Relaxed structures from a DFT study of the reaction N-AlCl2* + NH3 → N-AlCl(NH2)* + HCl (co-reactant's ligand exchange; following N-H* + AlCl3 → N-AlCl2* + HCl; the grafted Al is bonded to one N and two NH2 of the surface) on β-Si3N4(0001) with 6.0 NH2 and 6.0 NH per nm²

They can include metastable forms and reference structures, such as a clean host or a free molecule. Learned potentials proposed many of the starting structures, and made any amorphous part.

A slab (AlCl2H47N70Si45), relaxed in r2SCAN+rVV10 with the first 60 atoms held:
165
Lattice="13.1581 0 0 -6.5791 11.3953 0 0 0 25" pbc="T T F"
H 10.907 0.976 6
H 6.859 1.361 6
H 1.971 1.461 6
H 4.328 4.775 6
H 0.28 5.159 6
H 8.55 5.26 6
H -2.251 8.573 6
H 6.859 8.958 6
H 1.971 9.058 6
H 4.546 1.866 6.36
H -0.657 2.727 6.36
H 9.268 3.005 6.359
H -2.033 5.664 6.36
H 5.922 6.525 6.36
H 2.69 6.803 6.359
H 4.546 9.463 6.36
H -0.657 10.323 6.36
H -3.89 10.602 6.359
N 8.772 0 7.197
Si 10.487 0.212 7.197
Si 7.731 1.378 7.197
Si 1.52 2.207 7.197
N -0.203 2.392 7.197
N 4.609 2.426 7.197
N 8.752 2.779 7.197
N 2.193 3.798 7.197
Si 3.908 4.011 7.197
Si 1.152 5.177 7.197
Si 8.099 6.006 7.197
N -1.97 6.225 7.197
N 6.376 6.19 7.197
N 2.173 6.577 7.197
N -4.386 7.597 7.197
Si -2.672 7.809 7.197
Si 7.731 8.975 7.197
Si 1.52 9.804 7.197
N -0.203 9.989 7.197
N 4.609 10.023 7.197
N -4.406 10.375 7.197
N 4.386 0 8.649
N 10.985 1.02 8.649
N 1.97 1.372 8.649
N 6.782 1.406 8.649
Si 5.059 1.591 8.649
Si -1.152 2.42 8.649
Si 9.251 3.586 8.649
N -2.193 3.798 8.649
N 4.406 4.818 8.649
N 0.203 5.205 8.649
N 8.549 5.171 8.649
Si -1.52 5.39 8.649
Si 5.427 6.218 8.649
Si 2.672 7.384 8.649
N 4.386 7.597 8.649
N -2.173 8.617 8.649
N 1.97 8.969 8.649
N 6.782 9.003 8.649
Si 5.059 9.188 8.649
Si -1.152 10.017 8.649
Si -3.908 11.183 8.649
N 8.772 0.001 10.115
Si 10.491 0.205 10.09
Si 7.741 1.392 10.097
Si 1.511 2.207 10.101
N -0.212 2.405 10.085
N 4.61 2.404 10.089
N 8.752 2.801 10.095
N 2.193 3.799 10.126
Si 3.914 3.997 10.11
Si 1.158 5.187 10.103
Si 8.085 6.011 10.103
N -1.962 6.216 10.095
N 6.356 6.194 10.105
N 2.186 6.589 10.098
N -4.388 7.602 10.132
Si -2.666 7.799 10.105
Si 7.731 8.986 10.101
Si 1.511 9.809 10.093
N -0.216 9.972 10.103
N 4.61 10.012 10.099
N -4.404 10.386 10.1
N 10.978 1.04 11.513
N 6.79 1.397 11.539
Si 5.072 1.542 11.527
Si -1.16 2.427 11.54
N 1.988 8.982 11.542
N 1.962 1.37 11.551
Si 9.243 3.615 11.556
N -2.194 3.813 11.647
N 4.405 4.792 11.575
N 0.218 5.239 11.56
N 8.54 5.195 11.558
Si -1.505 5.399 11.563
Si 5.409 6.199 11.567
Si 2.677 7.397 11.554
N -2.171 8.587 11.57
N 6.774 9.002 11.55
Si 5.052 9.223 11.588
Si -1.142 9.973 11.58
Si -3.921 11.185 11.57
N 4.389 7.606 11.683
N -2.191 11.35 11.661
N -0.14 2.434 12.909
N 4.564 2.39 12.892
N 8.719 2.766 12.938
N 6.416 6.189 12.947
Si 10.499 0.274 12.984
Si 7.711 1.39 13.006
Si 1.549 2.214 13.012
Si 3.917 3.948 13.033
Si 1.154 5.16 13.019
Si 8.108 5.997 13.034
N -2.026 6.257 12.95
N 2.177 6.54 12.954
Si -2.701 7.824 13.034
Si 7.69 8.95 13
Si 1.609 9.85 12.98
N -0.104 9.967 12.968
N 4.581 10.095 12.975
N -4.465 10.329 12.962
N 8.787 0.046 13.14
N 2.203 3.807 13.148
N 8.743 7.601 13.194
H 4.208 1.771 13.616
H 9.498 2.668 13.597
H -0.482 3.102 13.599
H -2.421 5.614 13.636
H 2.923 6.527 13.645
H -0.44 10.664 13.635
H -3.726 10.304 13.665
H 5.914 6.436 13.794
N 10.878 1.302 14.32
N 6.726 1.273 14.423
N 2.11 1.422 14.432
N 0.161 5.082 14.428
N -2.277 8.741 14.433
N 2.332 9.063 14.415
H 11.862 1.479 14.463
N 8.658 5.193 14.453
H 2.026 8.1 14.531
N 6.632 8.996 14.47
H 6.048 2.003 14.595
H 8.402 4.229 14.602
N 4.448 4.431 14.58
H -0.498 5.83 14.587
H -1.301 8.935 14.598
Al 4.546 9.208 14.59
H 1.759 0.517 14.704
H 5.433 4.608 14.716
H 6.861 8.179 15.034
H 6.983 9.778 15.048
H 3.919 5.092 15.123
H 10.479 0.963 15.186
H 2.266 2.03 15.223
H 7.252 1.068 15.262
H 0.647 4.826 15.276
H 8.659 5.731 15.307
H -2.756 8.478 15.283
H 2.056 9.571 15.254
Cl 4.463 7.253 15.623
Cl 4.44 10.407 16.448
N -5.414 10.763 16.706
H 0.433 0.065 16.797
H -4.538 11.197 16.976
H -5.629 10.06 17.405

A slab (AlCl2H47N70Si45), relaxed in r2SCAN+rVV10 with the first 60 atoms held:
165
Lattice="13.1581 0 0 -6.5791 11.3953 0 0 0 25" pbc="T T F"
H 10.907 0.976 6
H 6.859 1.361 6
H 1.971 1.461 6
H 4.328 4.775 6
H 0.28 5.159 6
H 8.55 5.26 6
H -2.251 8.573 6
H 6.859 8.958 6
H 1.971 9.058 6
H 4.546 1.866 6.36
H -0.657 2.727 6.36
H 9.268 3.005 6.359
H -2.033 5.664 6.36
H 5.922 6.525 6.36
H 2.69 6.803 6.359
H 4.546 9.463 6.36
H -0.657 10.323 6.36
H -3.89 10.602 6.359
N 8.772 0 7.197
Si 10.487 0.212 7.197
Si 7.731 1.378 7.197
Si 1.52 2.207 7.197
N -0.203 2.392 7.197
N 4.609 2.426 7.197
N 8.752 2.779 7.197
N 2.193 3.798 7.197
Si 3.908 4.011 7.197
Si 1.152 5.177 7.197
Si 8.099 6.006 7.197
N -1.97 6.225 7.197
N 6.376 6.19 7.197
N 2.173 6.577 7.197
N -4.386 7.597 7.197
Si -2.672 7.809 7.197
Si 7.731 8.975 7.197
Si 1.52 9.804 7.197
N -0.203 9.989 7.197
N 4.609 10.023 7.197
N -4.406 10.375 7.197
N 4.386 0 8.649
N 10.985 1.02 8.649
N 1.97 1.372 8.649
N 6.782 1.406 8.649
Si 5.059 1.591 8.649
Si -1.152 2.42 8.649
Si 9.251 3.586 8.649
N -2.193 3.798 8.649
N 4.406 4.818 8.649
N 0.203 5.205 8.649
N 8.549 5.171 8.649
Si -1.52 5.39 8.649
Si 5.427 6.218 8.649
Si 2.672 7.384 8.649
N 4.386 7.597 8.649
N -2.173 8.617 8.649
N 1.97 8.969 8.649
N 6.782 9.003 8.649
Si 5.059 9.188 8.649
Si -1.152 10.017 8.649
Si -3.908 11.183 8.649
Si 10.498 0.195 10.098
Si 7.743 1.384 10.093
Si 1.507 2.211 10.1
N -0.218 2.389 10.094
N 4.621 2.417 10.089
N 8.758 2.79 10.087
N 2.198 3.799 10.119
Si 3.917 4.003 10.108
Si 1.166 5.186 10.098
Si 8.086 6.008 10.097
N -1.961 6.206 10.098
N 6.36 6.2 10.101
N 2.187 6.593 10.098
N -4.386 7.6 10.126
Si -2.662 7.792 10.1
Si 7.731 8.984 10.096
Si 1.512 9.809 10.097
N -0.214 9.986 10.089
N 4.628 10.004 10.138
N -4.407 10.386 10.095
N 2.198 11.394 10.114
N 10.973 1.007 11.54
N 1.959 1.379 11.548
N 6.798 1.398 11.539
Si 5.081 1.576 11.537
Si 9.248 3.595 11.543
N 0.225 5.206 11.549
N 8.549 5.175 11.541
Si -1.168 10.008 11.54
Si -3.916 11.207 11.549
Si -1.158 2.396 11.559
N 4.411 4.805 11.565
Si -1.491 5.371 11.554
Si 5.411 6.216 11.562
Si 2.676 7.406 11.557
N -2.152 8.59 11.551
N 1.969 8.987 11.553
N 6.799 8.996 11.568
N -2.199 11.389 11.625
N 10.968 3.789 11.654
N 4.39 7.618 11.684
Si 5.074 9.222 11.659
N -0.14 2.39 12.933
N 4.592 2.433 12.915
N 8.719 2.736 12.922
N -1.964 6.239 12.949
N 6.445 6.215 12.93
N 2.177 6.511 12.922
Si 7.808 8.92 12.946
N -0.18 10.037 12.926
N -4.408 10.327 12.937
Si 10.484 0.236 13.014
Si 7.72 1.352 13.003
Si 1.556 2.203 13.022
Si 3.914 3.99 13.033
Si 1.156 5.144 13.012
Si 8.136 5.983 13.009
Si -2.63 7.807 13.016
Si 1.507 9.808 13.009
N 2.207 3.795 13.143
N -4.332 7.558 13.132
N 4.669 10.093 13.119
N 2.202 11.382 13.155
H 4.215 1.807 13.625
H 9.492 2.702 13.584
H -0.493 3.038 13.635
H -2.373 5.608 13.636
H -3.677 10.343 13.645
H -0.509 10.736 13.59
H 2.835 6.615 13.686
H 5.932 6.456 13.77
N 6.743 1.263 14.421
N 10.837 1.267 14.354
N 2.15 1.407 14.43
N 0.184 5.066 14.436
N 8.666 5.171 14.434
N -2.244 8.716 14.431
H 1.015 8.195 14.539
N 1.719 8.923 14.484
N 6.934 8.918 14.504
H 6.078 1.992 14.631
H 8.348 4.226 14.592
N 4.428 4.587 14.551
H -0.477 5.806 14.618
H 2.602 8.443 14.617
H -1.292 9.018 14.572
H 11.775 1.452 14.669
H 5.413 4.724 14.716
H 1.672 0.578 14.751
H 6.899 7.967 14.857
Al 5.162 9.716 14.888
H 10.158 1.364 15.09
H 3.897 5.258 15.08
H 2.284 2.04 15.209
H 7.543 9.419 15.151
H 7.172 0.882 15.251
H 0.673 4.78 15.273
H 8.686 5.713 15.285
H -2.661 8.385 15.29
H 2.653 10.088 15.648
Cl 4.576 7.62 15.656
N 3.583 10.295 16.048
Cl 6.34 11.076 16.327
H 3.667 11.27 16.302
H 3.664 9.752 16.902

A slab (AlCl2H47N70Si45), relaxed in r2SCAN+rVV10 with the first 60 atoms held:
165
Lattice="13.1581 0 0 -6.5791 11.3953 0 0 0 25" pbc="T T F"
H 10.907 0.976 6
H 6.859 1.361 6
H 1.971 1.461 6
H 4.328 4.775 6
H 0.28 5.159 6
H 8.55 5.26 6
H -2.251 8.573 6
H 6.859 8.958 6
H 1.971 9.058 6
H 4.546 1.866 6.36
H -0.657 2.727 6.36
H 9.268 3.005 6.359
H -2.033 5.664 6.36
H 5.922 6.525 6.36
H 2.69 6.803 6.359
H 4.546 9.463 6.36
H -0.657 10.323 6.36
H -3.89 10.602 6.359
N 8.772 0 7.197
Si 10.487 0.212 7.197
Si 7.731 1.378 7.197
Si 1.52 2.207 7.197
N -0.203 2.392 7.197
N 4.609 2.426 7.197
N 8.752 2.779 7.197
N 2.193 3.798 7.197
Si 3.908 4.011 7.197
Si 1.152 5.177 7.197
Si 8.099 6.006 7.197
N -1.97 6.225 7.197
N 6.376 6.19 7.197
N 2.173 6.577 7.197
N -4.386 7.597 7.197
Si -2.672 7.809 7.197
Si 7.731 8.975 7.197
Si 1.52 9.804 7.197
N -0.203 9.989 7.197
N 4.609 10.023 7.197
N -4.406 10.375 7.197
N 4.386 0 8.649
N 10.985 1.02 8.649
N 1.97 1.372 8.649
N 6.782 1.406 8.649
Si 5.059 1.591 8.649
Si -1.152 2.42 8.649
Si 9.251 3.586 8.649
N -2.193 3.798 8.649
N 4.406 4.818 8.649
N 0.203 5.205 8.649
N 8.549 5.171 8.649
Si -1.52 5.39 8.649
Si 5.427 6.218 8.649
Si 2.672 7.384 8.649
N 4.386 7.597 8.649
N -2.173 8.617 8.649
N 1.97 8.969 8.649
N 6.782 9.003 8.649
Si 5.059 9.188 8.649
Si -1.152 10.017 8.649
Si -3.908 11.183 8.649
N 8.772 0.001 10.116
Si 10.491 0.206 10.091
Si 7.742 1.393 10.096
Si 1.51 2.206 10.102
N -0.212 2.404 10.086
N 4.61 2.404 10.088
N 8.753 2.802 10.096
N 2.193 3.798 10.129
Si 3.914 3.997 10.11
Si 1.157 5.186 10.104
Si 8.084 6.01 10.104
N -1.962 6.215 10.095
N 6.355 6.193 10.106
N 2.186 6.589 10.098
N -4.389 7.602 10.133
Si -2.666 7.798 10.105
Si 7.731 8.987 10.1
Si 1.511 9.808 10.092
N -0.216 9.97 10.103
N 4.609 10.012 10.097
N -4.402 10.386 10.097
N 10.978 1.039 11.515
N 6.792 1.399 11.539
Si 5.074 1.542 11.524
Si -1.161 2.427 11.542
N 1.986 8.981 11.543
N 6.774 9.01 11.548
N 1.96 1.367 11.552
Si 9.242 3.617 11.558
N -2.195 3.813 11.648
N 4.404 4.79 11.576
N 0.217 5.238 11.562
N 8.536 5.195 11.562
Si -1.506 5.399 11.564
Si 5.408 6.199 11.568
Si 2.676 7.396 11.554
N -2.171 8.584 11.572
Si 5.051 9.222 11.585
Si -1.141 9.97 11.579
Si -3.914 11.186 11.564
N 4.388 7.606 11.682
N -2.185 11.349 11.653
N -0.141 2.433 12.911
N 4.56 2.386 12.885
N 8.719 2.768 12.941
N 6.412 6.194 12.949
Si 10.495 0.273 12.986
Si 7.709 1.393 13.008
Si 1.549 2.212 13.015
Si 3.918 3.945 13.034
Si 1.153 5.159 13.022
Si 8.103 5.999 13.039
N -2.032 6.255 12.952
N 2.178 6.539 12.954
Si -2.706 7.822 13.035
Si 7.694 8.953 12.995
Si 1.607 9.852 12.979
N -0.106 9.965 12.97
N 4.57 10.09 12.971
N -4.441 10.322 12.954
N 8.783 0.048 13.142
N 2.203 3.805 13.155
N 8.737 7.603 13.195
H 4.211 1.771 13.615
H 9.495 2.674 13.603
H -0.483 3.097 13.604
H -2.43 5.614 13.637
H 2.926 6.521 13.644
H -3.676 10.256 13.628
H -0.441 10.666 13.635
H 5.934 6.508 13.788
N 10.878 1.29 14.327
N 6.72 1.278 14.422
N 2.114 1.412 14.428
N 0.158 5.084 14.429
N -2.291 8.741 14.435
N 2.331 9.066 14.419
N 6.629 9.089 14.449
H 11.86 1.474 14.474
N 8.658 5.205 14.462
H 2.025 8.103 14.531
H 1.837 0.469 14.641
H 6.044 2.01 14.592
H 8.395 4.244 14.62
N 4.457 4.422 14.579
H -0.506 5.829 14.579
H -1.317 8.939 14.609
Al 4.525 9.187 14.579
H 5.433 4.658 14.692
H 6.753 10.057 14.753
H 3.903 5.05 15.134
H 10.479 0.953 15.194
H 7.02 8.533 15.224
H 7.242 1.072 15.264
H 2.232 1.983 15.251
H 0.647 4.846 15.281
H 8.615 5.763 15.303
H -2.778 8.474 15.28
H 2.044 9.572 15.255
Cl 4.451 7.23 15.589
Cl 4.531 10.378 16.446
H 6.835 6.994 17.233
N 7.299 7.893 17.168
H 6.592 8.576 17.426
H 8.011 7.917 17.889

A slab (AlClH46N70Si45), relaxed in r2SCAN+rVV10 with the first 60 atoms held:
163
Lattice="13.1581 0 0 -6.5791 11.3953 0 0 0 25" pbc="T T F"
H 10.907 0.976 6
H 6.859 1.361 6
H 1.971 1.461 6
H 4.328 4.775 6
H 0.28 5.159 6
H 8.55 5.26 6
H -2.251 8.573 6
H 6.859 8.958 6
H 1.971 9.058 6
H 4.546 1.866 6.36
H -0.657 2.727 6.36
H 9.268 3.005 6.359
H -2.033 5.664 6.36
H 5.922 6.525 6.36
H 2.69 6.803 6.359
H 4.546 9.463 6.36
H -0.657 10.323 6.36
H -3.89 10.602 6.359
N 8.772 0 7.197
Si 10.487 0.212 7.197
Si 7.731 1.378 7.197
Si 1.52 2.207 7.197
N -0.203 2.392 7.197
N 4.609 2.426 7.197
N 8.752 2.779 7.197
N 2.193 3.798 7.197
Si 3.908 4.011 7.197
Si 1.152 5.177 7.197
Si 8.099 6.006 7.197
N -1.97 6.225 7.197
N 6.376 6.19 7.197
N 2.173 6.577 7.197
N -4.386 7.597 7.197
Si -2.672 7.809 7.197
Si 7.731 8.975 7.197
Si 1.52 9.804 7.197
N -0.203 9.989 7.197
N 4.609 10.023 7.197
N -4.406 10.375 7.197
N 4.386 0 8.649
N 10.985 1.02 8.649
N 1.97 1.372 8.649
N 6.782 1.406 8.649
Si 5.059 1.591 8.649
Si -1.152 2.42 8.649
Si 9.251 3.586 8.649
N -2.193 3.798 8.649
N 4.406 4.818 8.649
N 0.203 5.205 8.649
N 8.549 5.171 8.649
Si -1.52 5.39 8.649
Si 5.427 6.218 8.649
Si 2.672 7.384 8.649
N 4.386 7.597 8.649
N -2.173 8.617 8.649
N 1.97 8.969 8.649
N 6.782 9.003 8.649
Si 5.059 9.188 8.649
Si -1.152 10.017 8.649
Si -3.908 11.183 8.649
N 8.769 0.003 10.121
Si 10.491 0.205 10.094
Si 7.738 1.394 10.1
Si 1.51 2.206 10.101
N -0.212 2.4 10.087
N 4.611 2.406 10.097
N 8.756 2.797 10.094
N 2.195 3.797 10.131
Si 3.916 4.001 10.111
Si 1.157 5.185 10.103
Si 8.091 6.007 10.1
N -1.955 6.216 10.096
N 6.363 6.198 10.102
N 2.182 6.586 10.094
N -4.385 7.601 10.129
Si -2.664 7.797 10.103
Si 7.731 8.981 10.099
Si 1.508 9.808 10.092
N -0.219 9.978 10.102
N 4.61 10.013 10.096
N -4.405 10.384 10.098
N 10.988 1.02 11.527
N 6.787 1.411 11.549
Si 5.067 1.557 11.549
Si -1.16 2.416 11.544
N 8.572 5.195 11.545
Si 2.674 7.394 11.549
N 1.974 8.976 11.54
N 6.77 8.99 11.547
N 1.955 1.364 11.554
Si 9.255 3.611 11.552
N -2.184 3.806 11.643
N 4.412 4.8 11.575
N 0.222 5.237 11.563
Si -1.5 5.394 11.562
Si 5.422 6.216 11.568
N 4.382 7.604 11.642
N -2.172 8.59 11.567
Si 5.044 9.212 11.58
Si -1.149 9.982 11.574
Si -3.923 11.181 11.567
N -2.196 11.361 11.665
N -0.148 2.434 12.918
N 4.54 2.391 12.933
N 8.741 2.753 12.934
Si 10.506 0.239 12.998
Si 7.728 1.383 13.005
Si 1.539 2.215 13.007
Si 3.913 3.97 13.019
Si 1.161 5.167 13.023
Si 8.104 5.992 13.017
N 6.416 6.201 12.958
N -2.025 6.252 12.95
N 2.188 6.537 12.952
Si -2.702 7.818 13.024
Si 7.685 8.934 12.994
Si 1.59 9.846 12.974
N -0.12 9.983 12.961
N 4.559 10.05 12.981
N -4.457 10.313 12.958
N 8.79 0.033 13.137
N 2.199 3.8 13.146
N 8.743 7.593 13.182
H 4.088 1.757 13.591
H 9.518 2.657 13.595
H -0.487 3.113 13.598
H -2.438 5.611 13.628
H -3.687 10.236 13.626
H -0.442 10.692 13.624
H 5.939 5.668 13.7
H 2.898 6.61 13.685
N 10.892 1.25 14.345
N 6.735 1.27 14.417
N 2.107 1.4 14.423
N 0.167 5.089 14.431
N 8.65 5.173 14.43
N -2.285 8.743 14.423
N 2.256 9.054 14.422
H 11.875 1.455 14.458
H 6.038 1.991 14.532
N 4.586 4.635 14.457
H 1.905 8.107 14.542
N 6.624 9.014 14.455
Al 4.467 9.056 14.549
H 1.813 0.446 14.568
H 8.376 4.21 14.556
H -0.51 5.823 14.578
H -1.309 8.969 14.553
H 4.222 5.52 14.821
H 6.746 9.935 14.877
H 6.982 8.354 15.142
H 10.54 0.872 15.215
H 4.684 3.956 15.2
N 4.296 7.339 15.221
H 1.995 9.597 15.242
H 7.256 1.124 15.271
H 2.039 1.941 15.274
H 0.646 4.841 15.285
H 8.585 5.699 15.29
H -2.71 8.431 15.284
H 5.178 6.965 15.553
H 3.708 7.391 16.05
Cl 4.462 10.258 16.436

A slab (AlClH46N70Si45), relaxed in r2SCAN+rVV10 with the first 60 atoms held:
163
Lattice="13.1581 0 0 -6.5791 11.3953 0 0 0 25" pbc="T T F"
H 10.907 0.976 6
H 6.859 1.361 6
H 1.971 1.461 6
H 4.328 4.775 6
H 0.28 5.159 6
H 8.55 5.26 6
H -2.251 8.573 6
H 6.859 8.958 6
H 1.971 9.058 6
H 4.546 1.866 6.36
H -0.657 2.727 6.36
H 9.268 3.005 6.359
H -2.033 5.664 6.36
H 5.922 6.525 6.36
H 2.69 6.803 6.359
H 4.546 9.463 6.36
H -0.657 10.323 6.36
H -3.89 10.602 6.359
N 8.772 0 7.197
Si 10.487 0.212 7.197
Si 7.731 1.378 7.197
Si 1.52 2.207 7.197
N -0.203 2.392 7.197
N 4.609 2.426 7.197
N 8.752 2.779 7.197
N 2.193 3.798 7.197
Si 3.908 4.011 7.197
Si 1.152 5.177 7.197
Si 8.099 6.006 7.197
N -1.97 6.225 7.197
N 6.376 6.19 7.197
N 2.173 6.577 7.197
N -4.386 7.597 7.197
Si -2.672 7.809 7.197
Si 7.731 8.975 7.197
Si 1.52 9.804 7.197
N -0.203 9.989 7.197
N 4.609 10.023 7.197
N -4.406 10.375 7.197
N 4.386 0 8.649
N 10.985 1.02 8.649
N 1.97 1.372 8.649
N 6.782 1.406 8.649
Si 5.059 1.591 8.649
Si -1.152 2.42 8.649
Si 9.251 3.586 8.649
N -2.193 3.798 8.649
N 4.406 4.818 8.649
N 0.203 5.205 8.649
N 8.549 5.171 8.649
Si -1.52 5.39 8.649
Si 5.427 6.218 8.649
Si 2.672 7.384 8.649
N 4.386 7.597 8.649
N -2.173 8.617 8.649
N 1.97 8.969 8.649
N 6.782 9.003 8.649
Si 5.059 9.188 8.649
Si -1.152 10.017 8.649
Si -3.908 11.183 8.649
N 8.771 0.001 10.12
Si 10.492 0.203 10.095
Si 7.743 1.394 10.098
Si 1.507 2.206 10.1
N -0.215 2.401 10.089
N 4.614 2.407 10.092
N 8.753 2.802 10.097
N 2.192 3.798 10.131
Si 3.914 3.997 10.104
Si 1.155 5.187 10.102
Si 8.083 6.008 10.107
N -1.966 6.215 10.093
N 6.356 6.193 10.103
N 2.184 6.585 10.092
N -4.389 7.601 10.138
Si -2.667 7.8 10.105
Si 7.731 8.987 10.105
Si 1.511 9.806 10.094
N -0.215 9.971 10.1
N 4.611 10.01 10.098
N -4.396 10.383 10.093
N 10.98 1.025 11.526
N 1.96 1.363 11.548
N 6.799 1.409 11.548
Si 5.083 1.558 11.537
Si -1.17 2.42 11.542
Si 2.679 7.392 11.546
N 1.978 8.971 11.54
Si -3.894 11.19 11.548
Si 9.237 3.615 11.563
N -2.199 3.809 11.645
N 4.407 4.795 11.568
N 0.209 5.235 11.557
N 8.525 5.192 11.569
Si -1.514 5.395 11.56
Si 5.417 6.206 11.572
N -2.171 8.588 11.571
N 6.782 9.025 11.562
Si 5.053 9.218 11.588
Si -1.136 9.974 11.577
N -2.172 11.363 11.649
N 4.389 7.602 11.662
N -0.151 2.431 12.912
N 4.551 2.401 12.908
N 8.737 2.75 12.945
N -2.046 6.25 12.946
N 2.184 6.519 12.939
N -4.388 10.326 12.939
Si 10.506 0.243 13
Si 7.726 1.377 13.012
Si 1.536 2.202 13.004
Si 3.896 3.966 13.003
Si 1.143 5.154 13.014
Si 8.082 6.007 13.042
N 6.395 6.208 12.965
Si -2.71 7.821 13.032
Si 7.714 8.988 13.007
Si 1.609 9.832 12.986
N -0.105 9.97 12.966
N 4.563 10.06 12.978
N 8.79 0.027 13.152
N 2.187 3.79 13.155
N 8.73 7.611 13.213
H 4.153 1.776 13.606
H 9.518 2.652 13.601
H -0.487 3.107 13.598
H -2.465 5.609 13.62
H 2.964 6.419 13.584
H -3.61 10.235 13.596
H -0.432 10.675 13.629
H 5.929 6.652 13.781
N 10.896 1.25 14.347
N 6.725 1.265 14.418
N 2.105 1.389 14.419
N 0.144 5.086 14.418
N 8.665 5.19 14.444
N -2.269 8.739 14.427
N 2.308 9.004 14.404
H 1.899 0.407 14.521
H 11.877 1.457 14.465
N 4.337 4.697 14.497
H -0.537 5.82 14.547
H 1.996 8.038 14.474
N 6.701 9.229 14.47
H 6.049 2.002 14.564
H 8.405 4.222 14.568
H -1.289 8.944 14.559
Al 4.518 9.103 14.571
H 5.315 4.87 14.678
H 6.821 10.198 14.759
H 4.155 6.614 15.096
H 10.536 0.877 15.217
N 4.786 7.4 15.156
H 7.048 8.654 15.233
H 7.239 1.072 15.267
H 1.974 1.89 15.286
H 3.9 4.244 15.289
H 0.627 4.873 15.279
H 8.604 5.711 15.307
H -2.705 8.442 15.289
H 2.042 9.487 15.259
H 5.136 7.408 16.109
Cl 4.414 10.268 16.466

A slab (AlClH46N70Si45), relaxed in r2SCAN+rVV10 with the first 60 atoms held:
163
Lattice="13.1581 0 0 -6.5791 11.3953 0 0 0 25" pbc="T T F"
H 10.907 0.976 6
H 6.859 1.361 6
H 1.971 1.461 6
H 4.328 4.775 6
H 0.28 5.159 6
H 8.55 5.26 6
H -2.251 8.573 6
H 6.859 8.958 6
H 1.971 9.058 6
H 4.546 1.866 6.36
H -0.657 2.727 6.36
H 9.268 3.005 6.359
H -2.033 5.664 6.36
H 5.922 6.525 6.36
H 2.69 6.803 6.359
H 4.546 9.463 6.36
H -0.657 10.323 6.36
H -3.89 10.602 6.359
N 8.772 0 7.197
Si 10.487 0.212 7.197
Si 7.731 1.378 7.197
Si 1.52 2.207 7.197
N -0.203 2.392 7.197
N 4.609 2.426 7.197
N 8.752 2.779 7.197
N 2.193 3.798 7.197
Si 3.908 4.011 7.197
Si 1.152 5.177 7.197
Si 8.099 6.006 7.197
N -1.97 6.225 7.197
N 6.376 6.19 7.197
N 2.173 6.577 7.197
N -4.386 7.597 7.197
Si -2.672 7.809 7.197
Si 7.731 8.975 7.197
Si 1.52 9.804 7.197
N -0.203 9.989 7.197
N 4.609 10.023 7.197
N -4.406 10.375 7.197
N 4.386 0 8.649
N 10.985 1.02 8.649
N 1.97 1.372 8.649
N 6.782 1.406 8.649
Si 5.059 1.591 8.649
Si -1.152 2.42 8.649
Si 9.251 3.586 8.649
N -2.193 3.798 8.649
N 4.406 4.818 8.649
N 0.203 5.205 8.649
N 8.549 5.171 8.649
Si -1.52 5.39 8.649
Si 5.427 6.218 8.649
Si 2.672 7.384 8.649
N 4.386 7.597 8.649
N -2.173 8.617 8.649
N 1.97 8.969 8.649
N 6.782 9.003 8.649
Si 5.059 9.188 8.649
Si -1.152 10.017 8.649
Si -3.908 11.183 8.649
N 8.772 0.003 10.12
Si 10.494 0.205 10.095
Si 7.741 1.395 10.099
Si 1.509 2.207 10.101
N -0.213 2.402 10.088
N 4.612 2.404 10.092
N 8.755 2.802 10.098
N 2.192 3.798 10.126
Si 3.914 3.997 10.108
Si 1.158 5.186 10.103
Si 8.086 6.009 10.103
N -1.961 6.214 10.097
N 6.361 6.194 10.098
N 2.183 6.587 10.094
N -4.388 7.602 10.137
Si -2.665 7.798 10.105
Si 7.731 8.988 10.101
Si 1.51 9.81 10.091
N -0.217 9.975 10.101
N 4.61 10.011 10.099
N -4.401 10.387 10.098
N 10.99 1.023 11.529
N 6.794 1.405 11.546
Si 5.074 1.555 11.539
Si -1.158 2.42 11.546
Si 2.677 7.396 11.546
N 1.979 8.978 11.538
N 1.961 1.372 11.552
Si 9.247 3.614 11.56
N -2.19 3.809 11.649
N 4.41 4.791 11.566
N 0.223 5.242 11.564
N 8.537 5.193 11.562
Si -1.5 5.396 11.564
Si 5.409 6.201 11.554
N -2.17 8.589 11.571
N 6.776 9.014 11.551
Si 5.049 9.214 11.586
Si -1.146 9.98 11.574
Si -3.915 11.191 11.564
N 4.387 7.602 11.654
N -2.188 11.36 11.658
N -0.134 2.44 12.914
N 4.564 2.395 12.914
N 8.735 2.756 12.943
N 6.417 6.223 12.93
Si 10.508 0.245 13
Si 7.721 1.385 13.01
Si 1.557 2.223 13.013
Si 3.932 3.966 13.04
Si 1.166 5.165 13.022
Si 8.101 6.002 13.035
N -2.029 6.254 12.95
N 2.192 6.541 12.952
Si -2.698 7.823 13.034
Si 7.699 8.953 12.994
Si 1.597 9.849 12.971
N -0.113 9.98 12.961
N 4.557 10.052 12.986
N -4.441 10.324 12.955
N 8.791 0.036 13.145
N 2.215 3.812 13.148
N 8.745 7.603 13.21
H 4.161 1.771 13.61
H 9.517 2.652 13.598
H -0.476 3.111 13.601
H -2.426 5.612 13.633
H 2.948 6.552 13.637
H -3.678 10.264 13.631
H -0.437 10.689 13.623
H 5.897 6.49 13.758
N 10.899 1.259 14.341
N 6.734 1.262 14.424
N 2.125 1.42 14.425
N 0.174 5.091 14.43
N 8.644 5.186 14.448
N -2.267 8.744 14.43
N 2.266 9.031 14.412
H 11.881 1.466 14.455
N 4.522 4.513 14.548
H 1.911 8.079 14.48
N 6.634 9.06 14.453
H 1.831 0.483 14.641
H 6.025 1.965 14.581
H 8.408 4.214 14.581
H 5.531 4.421 14.603
H -0.497 5.827 14.59
H -1.292 8.965 14.563
Al 4.444 9.078 14.566
H 4.301 5.464 14.845
H 6.694 10.024 14.783
H 10.541 0.893 15.215
H 2.237 1.994 15.248
N 4.393 7.347 15.214
H 7.048 8.504 15.198
H 1.977 9.541 15.245
H 7.252 1.073 15.272
H 0.648 4.817 15.279
H 8.656 5.708 15.311
H -2.702 8.448 15.292
H 5.205 7.119 15.78
H 3.615 7.237 15.859
Cl 4.435 10.277 16.441
